Relaxed structures from a DFT study of an adlayer of CH on Mo(321)

They can include metastable forms and reference structures, such as a clean host or a free molecule. Learned potentials proposed many of the starting structures, and made any amorphous part.

A slab (CHMo66), relaxed in rev-vdW-DF2 with the first 30 atoms held:
68
Lattice="9.9571 0 0 -1.9914 11.1768 0 0 0 25" pbc="T T F"
Mo 0 0 6
Mo 7.966 1.863 6
Mo 5.974 3.726 6
Mo 3.983 5.588 6
Mo 1.991 7.451 6
Mo 0 9.314 6
Mo 2.987 0.532 6.841
Mo 0.996 2.395 6.841
Mo 8.961 4.258 6.841
Mo 6.97 6.121 6.841
Mo 4.978 7.983 6.841
Mo 2.987 9.846 6.841
Mo 5.974 1.065 7.683
Mo 3.983 2.927 7.683
Mo 1.991 4.79 7.683
Mo 0 6.653 7.683
Mo 7.966 8.516 7.683
Mo 5.974 10.379 7.683
Mo 8.961 1.597 8.525
Mo 6.97 3.46 8.525
Mo 4.978 5.322 8.525
Mo 2.987 7.185 8.525
Mo 0.996 9.048 8.525
Mo -0.996 10.911 8.525
Mo 3.983 0.266 9.366
Mo 1.991 2.129 9.366
Mo 0 3.992 9.366
Mo 7.966 5.854 9.366
Mo 5.974 7.717 9.366
Mo 3.983 9.58 9.366
Mo 6.994 0.785 10.21
Mo 4.993 2.66 10.223
Mo 3 4.519 10.193
Mo 1.013 6.373 10.223
Mo -0.976 8.244 10.214
Mo 6.992 10.099 10.218
Mo 0.045 1.299 11.066
Mo 8.013 3.179 11.068
Mo 6.012 5.02 11.079
Mo 4.018 6.893 11.071
Mo 2.025 8.757 11.067
Mo 0.039 10.618 11.076
Mo 3.035 1.852 11.915
Mo 1.034 3.71 11.912
Mo -0.952 5.584 11.894
Mo 7.006 7.413 11.916
Mo 5.013 9.293 11.909
Mo 3.018 11.144 11.912
Mo 8.008 0.516 12.78
Mo 6.068 2.332 12.754
Mo 3.971 4.278 12.774
Mo 2.016 6.113 12.776
Mo 0.022 7.994 12.786
Mo 7.985 9.826 12.77
Mo 0.995 1.069 13.491
Mo 8.965 2.952 13.47
Mo 6.886 4.754 13.543
Mo 4.928 6.73 13.504
Mo 2.951 8.527 13.488
Mo 0.951 10.382 13.493
Mo 4.051 1.672 14.226
Mo 1.897 3.456 14.24
Mo -0.058 5.299 14.217
Mo 7.925 7.146 14.225
Mo 5.956 9.031 14.229
Mo 3.939 10.879 14.225
C 5.262 3.555 14.383
H 5.369 3.673 15.482

A slab (CHMo66), relaxed in rev-vdW-DF2 with the first 30 atoms held:
68
Lattice="9.9571 0 0 -1.9914 11.1768 0 0 0 25" pbc="T T F"
Mo 0 0 6
Mo 7.966 1.863 6
Mo 5.974 3.726 6
Mo 3.983 5.588 6
Mo 1.991 7.451 6
Mo 0 9.314 6
Mo 2.987 0.532 6.841
Mo 0.996 2.395 6.841
Mo 8.961 4.258 6.841
Mo 6.97 6.121 6.841
Mo 4.978 7.983 6.841
Mo 2.987 9.846 6.841
Mo 5.974 1.065 7.683
Mo 3.983 2.927 7.683
Mo 1.991 4.79 7.683
Mo 0 6.653 7.683
Mo 7.966 8.516 7.683
Mo 5.974 10.379 7.683
Mo 8.961 1.597 8.525
Mo 6.97 3.46 8.525
Mo 4.978 5.322 8.525
Mo 2.987 7.185 8.525
Mo 0.996 9.048 8.525
Mo -0.996 10.911 8.525
Mo 3.983 0.266 9.366
Mo 1.991 2.129 9.366
Mo 0 3.992 9.366
Mo 7.966 5.854 9.366
Mo 5.974 7.717 9.366
Mo 3.983 9.58 9.366
Mo 6.99 0.784 10.229
Mo 5.002 2.651 10.223
Mo 3.015 4.515 10.221
Mo 1.012 6.374 10.211
Mo -0.981 8.23 10.198
Mo 6.986 10.106 10.204
Mo 2.013 8.756 11.027
Mo 0.036 1.314 11.069
Mo 8 3.163 11.073
Mo 6.004 5.042 11.089
Mo 4.018 6.901 11.093
Mo 0.032 10.618 11.065
Mo 3.037 1.841 11.912
Mo 1.036 3.693 11.901
Mo -0.962 5.553 11.906
Mo 7.008 7.433 11.907
Mo 5.029 9.293 11.902
Mo 3.015 11.135 11.915
Mo 2.012 6.095 12.746
Mo 0.033 7.958 12.749
Mo 8.068 9.851 12.724
Mo 7.985 0.504 12.791
Mo 5.997 2.362 12.791
Mo 4.01 4.26 12.785
Mo 0.965 1.103 13.494
Mo 8.919 2.934 13.494
Mo 6.94 4.818 13.479
Mo 2.877 8.497 13.52
Mo 0.982 10.411 13.474
Mo 4.939 6.74 13.581
Mo 3.988 1.564 14.237
Mo 1.971 3.422 14.219
Mo -0.011 5.282 14.203
Mo 7.953 7.198 14.223
Mo 6.084 9.03 14.239
Mo 3.943 10.81 14.249
C 4.246 8.556 15.08
H 4.008 8.29 16.126

A slab (C4H4Mo66), relaxed in rev-vdW-DF2 with the first 30 atoms held:
74
Lattice="9.9571 0 0 -1.9914 11.1768 0 0 0 25" pbc="T T F"
Mo 0 0 6
Mo 7.966 1.863 6
Mo 5.974 3.726 6
Mo 3.983 5.588 6
Mo 1.991 7.451 6
Mo 0 9.314 6
Mo 2.987 0.532 6.841
Mo 0.996 2.395 6.841
Mo 8.961 4.258 6.841
Mo 6.97 6.121 6.841
Mo 4.978 7.983 6.841
Mo 2.987 9.846 6.841
Mo 5.974 1.065 7.683
Mo 3.983 2.927 7.683
Mo 1.991 4.79 7.683
Mo 0 6.653 7.683
Mo 7.966 8.516 7.683
Mo 5.974 10.379 7.683
Mo 8.961 1.597 8.525
Mo 6.97 3.46 8.525
Mo 4.978 5.322 8.525
Mo 2.987 7.185 8.525
Mo 0.996 9.048 8.525
Mo -0.996 10.911 8.525
Mo 3.983 0.266 9.366
Mo 1.991 2.129 9.366
Mo 0 3.992 9.366
Mo 7.966 5.854 9.366
Mo 5.974 7.717 9.366
Mo 3.983 9.58 9.366
Mo 6.988 0.767 10.201
Mo 4.994 2.664 10.218
Mo 2.994 4.522 10.214
Mo 1 6.381 10.186
Mo -0.987 8.255 10.225
Mo 6.981 10.107 10.192
Mo 0.037 1.299 11.045
Mo 8.02 3.177 11.061
Mo 6.014 5.037 11.086
Mo 4.019 6.88 11.075
Mo 2.027 8.777 11.073
Mo 0.033 10.618 11.097
Mo 3.018 1.845 11.93
Mo 1.031 3.717 11.914
Mo -0.971 5.583 11.903
Mo 7.011 7.437 11.906
Mo 5.019 9.284 11.921
Mo 3.023 11.162 11.907
Mo 6.139 2.316 12.704
Mo 8.023 0.503 12.767
Mo 4.039 4.223 12.811
Mo 1.976 6.153 12.761
Mo 0.064 7.946 12.766
Mo 7.963 9.878 12.79
Mo 0.95 1.12 13.537
Mo 8.996 2.951 13.469
Mo 6.883 4.745 13.549
Mo 2.957 8.59 13.494
Mo 4.903 6.682 13.558
Mo 0.908 10.316 13.601
Mo -0.145 5.315 14.238
Mo 7.945 7.255 14.231
Mo 3.89 10.892 14.222
Mo 4.016 1.67 14.27
Mo 1.985 3.6 14.325
Mo 5.889 9.014 14.253
C 5.368 3.395 14.365
C 3.205 5.493 14.388
C -0.726 9.102 14.418
C 2.158 1.598 15.207
H 5.471 3.652 15.441
H 3.385 5.619 15.477
H -0.615 9.215 15.515
H 1.868 1.241 16.213

A slab (C4H4Mo66), relaxed in rev-vdW-DF2 with the first 30 atoms held:
74
Lattice="9.9571 0 0 -1.9914 11.1768 0 0 0 25" pbc="T T F"
Mo 0 0 6
Mo 7.966 1.863 6
Mo 5.974 3.726 6
Mo 3.983 5.588 6
Mo 1.991 7.451 6
Mo 0 9.314 6
Mo 2.987 0.532 6.841
Mo 0.996 2.395 6.841
Mo 8.961 4.258 6.841
Mo 6.97 6.121 6.841
Mo 4.978 7.983 6.841
Mo 2.987 9.846 6.841
Mo 5.974 1.065 7.683
Mo 3.983 2.927 7.683
Mo 1.991 4.79 7.683
Mo 0 6.653 7.683
Mo 7.966 8.516 7.683
Mo 5.974 10.379 7.683
Mo 8.961 1.597 8.525
Mo 6.97 3.46 8.525
Mo 4.978 5.322 8.525
Mo 2.987 7.185 8.525
Mo 0.996 9.048 8.525
Mo -0.996 10.911 8.525
Mo 3.983 0.266 9.366
Mo 1.991 2.129 9.366
Mo 0 3.992 9.366
Mo 7.966 5.854 9.366
Mo 5.974 7.717 9.366
Mo 3.983 9.58 9.366
Mo 6.981 0.774 10.205
Mo 4.988 2.666 10.226
Mo 2.994 4.51 10.205
Mo 1.007 6.363 10.205
Mo -0.987 8.255 10.226
Mo 6.976 10.099 10.205
Mo 0.013 1.302 11.025
Mo 3.995 6.891 11.025
Mo 7.996 3.192 11.067
Mo 5.995 5.037 11.107
Mo 2.021 8.78 11.067
Mo 0.021 10.626 11.107
Mo 3.028 1.845 11.91
Mo 1.016 3.696 11.911
Mo -0.963 5.583 11.917
Mo 7.011 7.434 11.91
Mo 4.999 9.284 11.911
Mo 3.02 11.172 11.917
Mo 6.12 2.352 12.729
Mo 0.146 7.941 12.729
Mo 8.001 0.503 12.781
Mo 3.974 4.251 12.797
Mo 2.027 6.091 12.781
Mo 7.957 9.839 12.797
Mo 0.902 1.093 13.534
Mo 8.958 2.97 13.457
Mo 4.885 6.682 13.534
Mo 2.984 8.558 13.457
Mo 6.864 4.812 13.615
Mo 0.89 10.4 13.616
Mo -0.07 5.292 14.224
Mo 3.913 10.88 14.223
Mo 4.024 1.667 14.286
Mo 1.883 3.374 14.268
Mo 8.008 7.254 14.286
Mo 5.867 8.962 14.268
C 5.301 3.458 14.375
C -0.673 9.046 14.375
C 2.251 1.06 15.128
C 6.234 6.65 15.128
H 5.383 3.631 15.469
H -0.597 9.215 15.47
H 1.962 0.8 16.162
H 5.944 6.391 16.162

A slab (C4H4Mo66), relaxed in rev-vdW-DF2 with the first 30 atoms held:
74
Lattice="9.9571 0 0 -1.9914 11.1768 0 0 0 25" pbc="T T F"
Mo 0 0 6
Mo 7.966 1.863 6
Mo 5.974 3.726 6
Mo 3.983 5.588 6
Mo 1.991 7.451 6
Mo 0 9.314 6
Mo 2.987 0.532 6.841
Mo 0.996 2.395 6.841
Mo 8.961 4.258 6.841
Mo 6.97 6.121 6.841
Mo 4.978 7.983 6.841
Mo 2.987 9.846 6.841
Mo 5.974 1.065 7.683
Mo 3.983 2.927 7.683
Mo 1.991 4.79 7.683
Mo 0 6.653 7.683
Mo 7.966 8.516 7.683
Mo 5.974 10.379 7.683
Mo 8.961 1.597 8.525
Mo 6.97 3.46 8.525
Mo 4.978 5.322 8.525
Mo 2.987 7.185 8.525
Mo 0.996 9.048 8.525
Mo -0.996 10.911 8.525
Mo 3.983 0.266 9.366
Mo 1.991 2.129 9.366
Mo 0 3.992 9.366
Mo 7.966 5.854 9.366
Mo 5.974 7.717 9.366
Mo 3.983 9.58 9.366
Mo 6.983 0.798 10.186
Mo 4.988 2.657 10.223
Mo 2.997 4.52 10.188
Mo 1.003 6.373 10.24
Mo -0.986 8.246 10.183
Mo 6.984 10.112 10.227
Mo 0.037 1.298 11.079
Mo 8.008 3.179 11.063
Mo 6.015 5.019 11.075
Mo 4.021 6.91 11.072
Mo 2.027 8.744 11.064
Mo 0.046 10.634 11.074
Mo 3.049 1.863 11.904
Mo 1.013 3.688 11.943
Mo -0.97 5.587 11.911
Mo 6.992 7.415 11.922
Mo 5.027 9.313 11.893
Mo 3.018 11.14 11.926
Mo 6.074 2.329 12.746
Mo 8.039 9.769 12.743
Mo 7.973 0.559 12.787
Mo 4.011 4.299 12.772
Mo 2.078 6.033 12.77
Mo 0.009 8.026 12.77
Mo 8.93 2.987 13.536
Mo 4.935 6.716 13.494
Mo 2.935 8.463 13.545
Mo 0.977 10.42 13.487
Mo 0.956 0.967 13.559
Mo 6.905 4.76 13.55
Mo 3.986 1.718 14.234
Mo 5.951 9.162 14.219
Mo 3.859 10.869 14.243
Mo 1.874 3.372 14.265
Mo -0.012 5.552 14.31
Mo 7.821 7.159 14.253
C 5.296 3.545 14.388
C 1.31 7.301 14.397
C 7.288 10.984 14.395
C 0.048 3.697 15.249
H 5.388 3.637 15.49
H 1.435 7.422 15.495
H 7.398 11.071 15.495
H -0.277 3.306 16.231

A slab (C4H4Mo66), relaxed in rev-vdW-DF2 with the first 30 atoms held:
74
Lattice="9.9571 0 0 -1.9914 11.1768 0 0 0 25" pbc="T T F"
Mo 0 0 6
Mo 7.966 1.863 6
Mo 5.974 3.726 6
Mo 3.983 5.588 6
Mo 1.991 7.451 6
Mo 0 9.314 6
Mo 2.987 0.532 6.841
Mo 0.996 2.395 6.841
Mo 8.961 4.258 6.841
Mo 6.97 6.121 6.841
Mo 4.978 7.983 6.841
Mo 2.987 9.846 6.841
Mo 5.974 1.065 7.683
Mo 3.983 2.927 7.683
Mo 1.991 4.79 7.683
Mo 0 6.653 7.683
Mo 7.966 8.516 7.683
Mo 5.974 10.379 7.683
Mo 8.961 1.597 8.525
Mo 6.97 3.46 8.525
Mo 4.978 5.322 8.525
Mo 2.987 7.185 8.525
Mo 0.996 9.048 8.525
Mo -0.996 10.911 8.525
Mo 3.983 0.266 9.366
Mo 1.991 2.129 9.366
Mo 0 3.992 9.366
Mo 7.966 5.854 9.366
Mo 5.974 7.717 9.366
Mo 3.983 9.58 9.366
Mo 6.973 0.78 10.168
Mo 4.984 2.664 10.226
Mo 2.996 4.524 10.207
Mo 1.01 6.375 10.227
Mo -0.972 8.242 10.216
Mo 6.981 10.096 10.226
Mo 0.019 1.295 11.029
Mo 8.003 3.189 11.057
Mo 5.996 5.036 11.079
Mo 4.007 6.889 11.063
Mo 2.015 8.766 11.086
Mo 0.039 10.644 11.096
Mo 3.037 1.874 11.887
Mo 1.026 3.688 11.918
Mo -0.939 5.579 11.899
Mo 6.988 7.41 11.93
Mo 4.988 9.291 11.907
Mo 3.003 11.168 11.918
Mo 7.978 0.534 12.739
Mo 6.124 2.338 12.706
Mo 3.968 4.285 12.819
Mo 2.007 6.092 12.792
Mo 0.074 7.999 12.795
Mo 8.057 9.752 12.754
Mo 8.969 3.006 13.467
Mo 6.903 4.741 13.536
Mo 4.902 6.702 13.545
Mo 2.97 8.554 13.478
Mo 0.86 1 13.553
Mo 0.965 10.466 13.57
Mo -0.058 5.306 14.25
Mo 7.91 7.097 14.24
Mo 3.887 10.915 14.235
Mo 4.053 1.697 14.255
Mo 1.851 3.327 14.275
Mo 6.01 9.191 14.307
C 5.329 3.484 14.37
C 7.213 10.976 14.403
C 2.275 1.078 15.107
C 6.041 7.332 15.241
H 5.474 3.641 15.46
H 7.333 11.092 15.502
H 2.098 0.801 16.162
H 5.755 6.93 16.231

A slab (C6H6Mo66), relaxed in rev-vdW-DF2 with the first 30 atoms held:
78
Lattice="9.9571 0 0 -1.9914 11.1768 0 0 0 25" pbc="T T F"
Mo 0 0 6
Mo 7.966 1.863 6
Mo 5.974 3.726 6
Mo 3.983 5.588 6
Mo 1.991 7.451 6
Mo 0 9.314 6
Mo 2.987 0.532 6.841
Mo 0.996 2.395 6.841
Mo 8.961 4.258 6.841
Mo 6.97 6.121 6.841
Mo 4.978 7.983 6.841
Mo 2.987 9.846 6.841
Mo 5.974 1.065 7.683
Mo 3.983 2.927 7.683
Mo 1.991 4.79 7.683
Mo 0 6.653 7.683
Mo 7.966 8.516 7.683
Mo 5.974 10.379 7.683
Mo 8.961 1.597 8.525
Mo 6.97 3.46 8.525
Mo 4.978 5.322 8.525
Mo 2.987 7.185 8.525
Mo 0.996 9.048 8.525
Mo -0.996 10.911 8.525
Mo 3.983 0.266 9.366
Mo 1.991 2.129 9.366
Mo 0 3.992 9.366
Mo 7.966 5.854 9.366
Mo 5.974 7.717 9.366
Mo 3.983 9.58 9.366
Mo 6.981 0.798 10.183
Mo 4.983 2.652 10.236
Mo 2.998 4.524 10.183
Mo 1 6.378 10.236
Mo -0.984 8.249 10.183
Mo 6.974 10.103 10.236
Mo 0.027 1.297 11.076
Mo 8 3.183 11.055
Mo 6.002 5.023 11.076
Mo 4.017 6.909 11.055
Mo 2.019 8.748 11.076
Mo 0.034 10.635 11.055
Mo 3.019 1.854 11.895
Mo 1.01 3.687 11.925
Mo -0.964 5.58 11.895
Mo 6.984 7.413 11.925
Mo 5.01 9.306 11.895
Mo 3.001 11.139 11.925
Mo 7.996 0.554 12.775
Mo 6.07 2.296 12.758
Mo 4.014 4.279 12.775
Mo 2.087 6.022 12.758
Mo 0.031 8.005 12.775
Mo 8.061 9.748 12.758
Mo 0.945 0.985 13.539
Mo 8.906 2.991 13.536
Mo 6.919 4.711 13.539
Mo 4.924 6.717 13.536
Mo 2.936 8.437 13.539
Mo 0.941 10.442 13.536
Mo 3.962 1.804 14.312
Mo 1.853 3.383 14.254
Mo -0.021 5.529 14.312
Mo 7.827 7.109 14.254
Mo 5.953 9.255 14.312
Mo 3.844 10.834 14.254
C 5.307 3.535 14.392
C 1.324 7.26 14.392
C 7.298 10.986 14.392
C 0.023 3.63 15.251
C 5.997 7.357 15.251
C 2.015 11.083 15.251
H 5.454 3.687 15.484
H 1.47 7.414 15.483
H 7.444 11.138 15.484
H -0.349 3.245 16.219
H 5.625 6.972 16.219
H 1.643 10.697 16.219

A slab (C6H6Mo66), relaxed in rev-vdW-DF2 with the first 30 atoms held:
78
Lattice="9.9571 0 0 -1.9914 11.1768 0 0 0 25" pbc="T T F"
Mo 0 0 6
Mo 7.966 1.863 6
Mo 5.974 3.726 6
Mo 3.983 5.588 6
Mo 1.991 7.451 6
Mo 0 9.314 6
Mo 2.987 0.532 6.841
Mo 0.996 2.395 6.841
Mo 8.961 4.258 6.841
Mo 6.97 6.121 6.841
Mo 4.978 7.983 6.841
Mo 2.987 9.846 6.841
Mo 5.974 1.065 7.683
Mo 3.983 2.927 7.683
Mo 1.991 4.79 7.683
Mo 0 6.653 7.683
Mo 7.966 8.516 7.683
Mo 5.974 10.379 7.683
Mo 8.961 1.597 8.525
Mo 6.97 3.46 8.525
Mo 4.978 5.322 8.525
Mo 2.987 7.185 8.525
Mo 0.996 9.048 8.525
Mo -0.996 10.911 8.525
Mo 3.983 0.266 9.366
Mo 1.991 2.129 9.366
Mo 0 3.992 9.366
Mo 7.966 5.854 9.366
Mo 5.974 7.717 9.366
Mo 3.983 9.58 9.366
Mo 6.973 0.799 10.223
Mo 4.989 2.654 10.204
Mo 2.994 4.516 10.239
Mo 1.01 6.385 10.19
Mo -0.994 8.236 10.228
Mo 6.969 10.102 10.163
Mo 0.035 1.321 11.043
Mo 0.011 10.616 11.029
Mo 7.994 3.166 11.076
Mo 6.006 5.039 11.062
Mo 4.006 6.892 11.088
Mo 2.022 8.782 11.088
Mo 5.037 0.002 11.899
Mo 1.044 3.72 11.902
Mo -0.986 5.551 11.925
Mo 6.978 7.44 11.889
Mo 4.994 9.3 11.921
Mo 3.006 1.814 11.952
Mo 8.13 0.479 12.7
Mo 0.066 7.877 12.745
Mo 7.966 9.855 12.743
Mo 6.003 2.401 12.815
Mo 4.086 4.157 12.781
Mo 2.02 6.172 12.781
Mo 0.987 1.132 13.534
Mo 8.921 2.882 13.533
Mo 6.91 4.832 13.526
Mo 4.91 6.649 13.532
Mo 0.825 10.267 13.525
Mo 2.946 8.645 13.575
Mo -0.142 5.263 14.246
Mo 5.857 9.042 14.247
Mo 3.827 1.343 14.331
Mo 2.017 3.68 14.323
Mo 7.909 7.348 14.302
Mo 4.105 11.033 14.282
C 7.371 1.637 14.388
C 3.327 5.434 14.389
C -0.765 9.076 14.403
C 2.298 10.336 15.054
C 2.008 1.849 15.27
C 7.989 5.485 15.258
H 7.542 1.799 15.474
H 3.477 5.59 15.48
H -0.628 9.196 15.498
H 2.083 10.065 16.106
H 7.656 5.089 16.235
H 1.672 1.485 16.259

A slab (C6H6Mo66), relaxed in rev-vdW-DF2 with the first 30 atoms held:
78
Lattice="9.9571 0 0 -1.9914 11.1768 0 0 0 25" pbc="T T F"
Mo 0 0 6
Mo 7.966 1.863 6
Mo 5.974 3.726 6
Mo 3.983 5.588 6
Mo 1.991 7.451 6
Mo 0 9.314 6
Mo 2.987 0.532 6.841
Mo 0.996 2.395 6.841
Mo 8.961 4.258 6.841
Mo 6.97 6.121 6.841
Mo 4.978 7.983 6.841
Mo 2.987 9.846 6.841
Mo 5.974 1.065 7.683
Mo 3.983 2.927 7.683
Mo 1.991 4.79 7.683
Mo 0 6.653 7.683
Mo 7.966 8.516 7.683
Mo 5.974 10.379 7.683
Mo 8.961 1.597 8.525
Mo 6.97 3.46 8.525
Mo 4.978 5.322 8.525
Mo 2.987 7.185 8.525
Mo 0.996 9.048 8.525
Mo -0.996 10.911 8.525
Mo 3.983 0.266 9.366
Mo 1.991 2.129 9.366
Mo 0 3.992 9.366
Mo 7.966 5.854 9.366
Mo 5.974 7.717 9.366
Mo 3.983 9.58 9.366
Mo 6.968 0.786 10.179
Mo 4.986 2.663 10.231
Mo 2.997 4.517 10.211
Mo 1.003 6.372 10.236
Mo -0.991 8.238 10.169
Mo 6.973 10.104 10.211
Mo 0.01 1.309 11.026
Mo 1.999 8.759 11.041
Mo 7.996 3.18 11.051
Mo 5.995 5.04 11.09
Mo 4.007 6.912 11.101
Mo 0.029 10.651 11.082
Mo 3.063 1.872 11.912
Mo -0.97 5.581 11.896
Mo 6.989 7.421 11.921
Mo 5.018 9.303 11.878
Mo 3.004 11.148 11.931
Mo 1.014 3.679 11.956
Mo 6.136 2.338 12.726
Mo 8.089 9.77 12.689
Mo 7.968 0.52 12.769
Mo 4.01 4.287 12.828
Mo 2.067 6.022 12.776
Mo 0.012 8.025 12.752
Mo 0.826 0.969 13.528
Mo 8.933 2.978 13.524
Mo 6.906 4.809 13.533
Mo 4.922 6.745 13.581
Mo 2.835 8.485 13.553
Mo 0.968 10.523 13.559
Mo 7.846 7.184 14.248
Mo 4.148 1.705 14.3
Mo 1.829 3.23 14.334
Mo 0 5.503 14.303
Mo 6.014 9.106 14.25
Mo 3.862 10.799 14.269
C 5.368 3.529 14.394
C 1.243 7.263 14.408
C 7.252 10.881 14.388
C 2.312 1.067 15.043
C 4.248 8.516 15.118
C 0.004 3.695 15.27
H 5.519 3.666 15.486
H 1.36 7.367 15.508
H 7.389 11.006 15.482
H 2.102 0.803 16.099
H 4.031 8.245 16.167
H -0.319 3.317 16.258

A slab (C6H6Mo66), relaxed in rev-vdW-DF2 with the first 30 atoms held:
78
Lattice="9.9571 0 0 -1.9914 11.1768 0 0 0 25" pbc="T T F"
Mo 0 0 6
Mo 7.966 1.863 6
Mo 5.974 3.726 6
Mo 3.983 5.588 6
Mo 1.991 7.451 6
Mo 0 9.314 6
Mo 2.987 0.532 6.841
Mo 0.996 2.395 6.841
Mo 8.961 4.258 6.841
Mo 6.97 6.121 6.841
Mo 4.978 7.983 6.841
Mo 2.987 9.846 6.841
Mo 5.974 1.065 7.683
Mo 3.983 2.927 7.683
Mo 1.991 4.79 7.683
Mo 0 6.653 7.683
Mo 7.966 8.516 7.683
Mo 5.974 10.379 7.683
Mo 8.961 1.597 8.525
Mo 6.97 3.46 8.525
Mo 4.978 5.322 8.525
Mo 2.987 7.185 8.525
Mo 0.996 9.048 8.525
Mo -0.996 10.911 8.525
Mo 3.983 0.266 9.366
Mo 1.991 2.129 9.366
Mo 0 3.992 9.366
Mo 7.966 5.854 9.366
Mo 5.974 7.717 9.366
Mo 3.983 9.58 9.366
Mo 6.976 0.799 10.214
Mo 4.983 2.645 10.173
Mo 2.993 4.522 10.214
Mo 1.003 6.388 10.2
Mo -0.999 8.226 10.176
Mo 6.98 10.114 10.227
Mo 6.002 5.05 11.028
Mo 2.02 8.753 11.045
Mo 0.03 1.325 11.091
Mo 7.998 3.159 11.1
Mo 4.017 6.905 11.097
Mo 0.039 10.632 11.064
Mo 3.004 1.846 11.902
Mo 1.025 3.72 11.931
Mo -0.95 5.573 11.912
Mo 6.995 7.438 11.916
Mo 5.011 9.303 11.924
Mo 3.018 11.16 11.913
Mo 4.093 4.179 12.72
Mo 8.106 9.765 12.719
Mo 8.011 0.506 12.821
Mo 5.973 2.406 12.758
Mo 2.1 6.123 12.763
Mo 0.014 7.989 12.759
Mo 6.916 4.844 13.524
Mo 0.999 10.453 13.489
Mo 0.887 1.043 13.56
Mo 8.865 2.968 13.645
Mo 4.909 6.596 13.593
Mo 2.882 8.554 13.586
Mo 3.832 1.565 14.243
Mo 1.962 3.543 14.234
Mo 0.021 5.423 14.296
Mo 7.796 7.136 14.273
Mo 5.979 9.109 14.277
Mo 3.925 11.012 14.34
C 7.147 1.709 14.398
C 3.384 5.283 14.37
C 1.211 7.284 14.387
C 7.339 10.842 14.373
C 8.24 4.804 15.151
C 4.131 9.012 15.24
H 7.302 1.832 15.491
H 3.365 5.443 15.468
H 1.418 7.427 15.467
H 7.43 11.073 15.454
H 7.898 4.542 16.167
H 3.907 8.68 16.27

A slab (C8H8Mo66), relaxed in rev-vdW-DF2 with the first 30 atoms held:
82
Lattice="9.9571 0 0 -1.9914 11.1768 0 0 0 25" pbc="T T F"
Mo 0 0 6
Mo 7.966 1.863 6
Mo 5.974 3.726 6
Mo 3.983 5.588 6
Mo 1.991 7.451 6
Mo 0 9.314 6
Mo 2.987 0.532 6.841
Mo 0.996 2.395 6.841
Mo 8.961 4.258 6.841
Mo 6.97 6.121 6.841
Mo 4.978 7.983 6.841
Mo 2.987 9.846 6.841
Mo 5.974 1.065 7.683
Mo 3.983 2.927 7.683
Mo 1.991 4.79 7.683
Mo 0 6.653 7.683
Mo 7.966 8.516 7.683
Mo 5.974 10.379 7.683
Mo 8.961 1.597 8.525
Mo 6.97 3.46 8.525
Mo 4.978 5.322 8.525
Mo 2.987 7.185 8.525
Mo 0.996 9.048 8.525
Mo -0.996 10.911 8.525
Mo 3.983 0.266 9.366
Mo 1.991 2.129 9.366
Mo 0 3.992 9.366
Mo 7.966 5.854 9.366
Mo 5.974 7.717 9.366
Mo 3.983 9.58 9.366
Mo 6.969 0.775 10.182
Mo 4.977 2.652 10.217
Mo 2.992 4.526 10.207
Mo 0.994 6.363 10.181
Mo -0.998 8.24 10.217
Mo 6.975 10.114 10.207
Mo 7.982 3.184 11.016
Mo 2.008 8.772 11.015
Mo 0.026 1.304 11.09
Mo 6.004 5.04 11.077
Mo 4.009 6.892 11.09
Mo 0.029 10.629 11.078
Mo 2.996 1.852 11.936
Mo 1.048 3.711 11.9
Mo 8.957 5.566 11.922
Mo 6.979 7.441 11.937
Mo 5.03 9.3 11.9
Mo 2.982 11.154 11.922
Mo 6.086 2.274 12.724
Mo 0.111 7.863 12.724
Mo 7.972 0.516 12.759
Mo 4.102 4.267 12.759
Mo 1.998 6.104 12.758
Mo 8.084 9.855 12.759
Mo 8.895 2.91 13.489
Mo 2.92 8.499 13.489
Mo 0.88 1.126 13.622
Mo 6.888 4.767 13.611
Mo 4.863 6.714 13.623
Mo 0.914 10.355 13.612
Mo 3.979 1.787 14.31
Mo 1.964 3.592 14.319
Mo -0.236 5.173 14.29
Mo 7.963 7.375 14.31
Mo 5.946 9.181 14.318
Mo 3.747 10.761 14.291
C 5.38 3.428 14.364
C 3.227 5.39 14.371
C -0.594 9.016 14.363
C 7.21 10.978 14.372
C 0.243 2.877 15.14
C 4.225 8.465 15.14
C 3.924 0.018 15.326
C 7.907 5.606 15.326
H 5.442 3.641 15.452
H 3.362 5.521 15.466
H -0.532 9.23 15.452
H 7.343 11.106 15.467
H -0.156 2.602 16.133
H 3.828 8.191 16.134
H 7.632 5.267 16.34
H 1.658 10.859 16.342
